Relaxed structures: Cc Cu2SiS3(010) on F-43m GaSb(110)

2 cells of Cu2SiS3(010) on 3 of GaSb(110), with [101] along [1-1-2]; the film is strained by +4.0% and +1.8% in the plane and −2.3% along its normal. The learned potential PET-MAD placed the film on the substrate, for up to three pairs of terminations. DFT then relaxed up to 6 Å on each side of the interface, with the rest of the substrate held and the rest of the film rigid, and the same atoms of each slab alone.

The strained slab of Cc Cu2SiS3(010) alone (32 Cu, 48 S and 16 Si atoms), relaxed in r2SCAN+rVV10:
96
Lattice="4.3202 6.1097 0 -8.6404 6.1097 0 0 0 33.6" pbc="T T F"
S -2.644 2.635 6.685
S -4.802 8.747 6.686
S -7.061 5.48 6.774
S -0.582 5.478 6.775
Cu -6.596 7.595 7.409
Cu -0.117 7.593 7.409
Si -2.317 4.543 7.452
Si -4.476 10.655 7.452
S -3.769 5.608 8.524
S 2.712 5.611 8.524
Cu -1.643 1.829 8.583
Cu -5.932 4.776 8.648
Cu 0.551 4.779 8.649
Cu -3.804 7.935 8.584
S 0.578 2.478 8.803
S -1.584 8.586 8.804
Cu -2.731 4.781 10.38
Cu -4.892 10.891 10.379
S -2.764 2.48 10.511
Si -6.95 7.989 10.485
Si -0.47 7.989 10.485
S -4.924 8.59 10.511
S -7.003 5.702 10.556
S -0.523 5.702 10.556
S 0.545 2.64 12.229
S -1.615 8.75 12.229
Cu -1.626 1.714 12.331
Si -5.86 4.916 12.306
Si 0.62 4.916 12.306
S -3.839 5.523 12.303
S 2.641 5.523 12.303
Cu -3.786 7.823 12.331
S -6.984 5.524 13.983
S -0.504 5.524 13.983
Cu -2.698 4.766 14.139
Cu -7.012 7.819 14.058
Cu -0.532 7.82 14.058
Cu -4.858 10.876 14.139
S -2.662 2.471 14.217
S -4.822 8.581 14.217
Si -1.537 1.861 15.892
S 0.484 2.467 15.897
Cu -5.947 4.767 15.866
Cu 0.534 4.767 15.866
Si -3.697 7.971 15.892
S -1.676 8.576 15.897
S -3.777 5.695 15.971
S 2.703 5.695 15.971
S -2.695 2.64 17.634
S -4.855 8.75 17.634
Si -2.62 4.916 17.711
S -7.079 5.523 17.708
S -0.599 5.523 17.708
Cu -7.026 7.823 17.737
Cu -0.546 7.823 17.737
Si -4.78 11.026 17.711
S -3.744 5.524 19.388
S 2.736 5.524 19.388
Cu -1.612 1.71 19.463
Cu -5.938 4.766 19.544
Cu 0.543 4.766 19.544
Cu -3.772 7.82 19.463
S 0.578 2.471 19.622
S -1.582 8.581 19.622
S -2.756 2.466 21.302
Cu -2.706 4.767 21.271
Si -6.937 7.971 21.297
Si -0.457 7.971 21.297
S -4.916 8.576 21.302
Cu -4.867 10.877 21.271
S -7.017 5.695 21.376
S -0.537 5.695 21.376
S 0.557 2.649 23.048
S -1.603 8.758 23.048
Si -5.877 4.93 23.135
Si 0.604 4.93 23.135
S -3.851 5.533 23.088
S 2.63 5.533 23.088
Cu -1.616 1.727 23.211
Cu -3.776 7.836 23.211
S -6.995 5.539 24.802
S -0.515 5.539 24.802
Cu -7.024 7.856 24.93
Cu -0.544 7.856 24.93
Cu -2.751 4.865 25.006
Cu -4.911 10.975 25.006
S -2.678 2.54 25.069
S -4.838 8.649 25.069
Si -1.25 1.504 26.187
Cu -5.505 4.533 26.156
Cu 0.975 4.533 26.156
Si -3.411 7.613 26.187
S 0.49 2.425 26.829
S -1.67 8.535 26.829
S -3.73 5.704 26.916
S 2.75 5.704 26.916
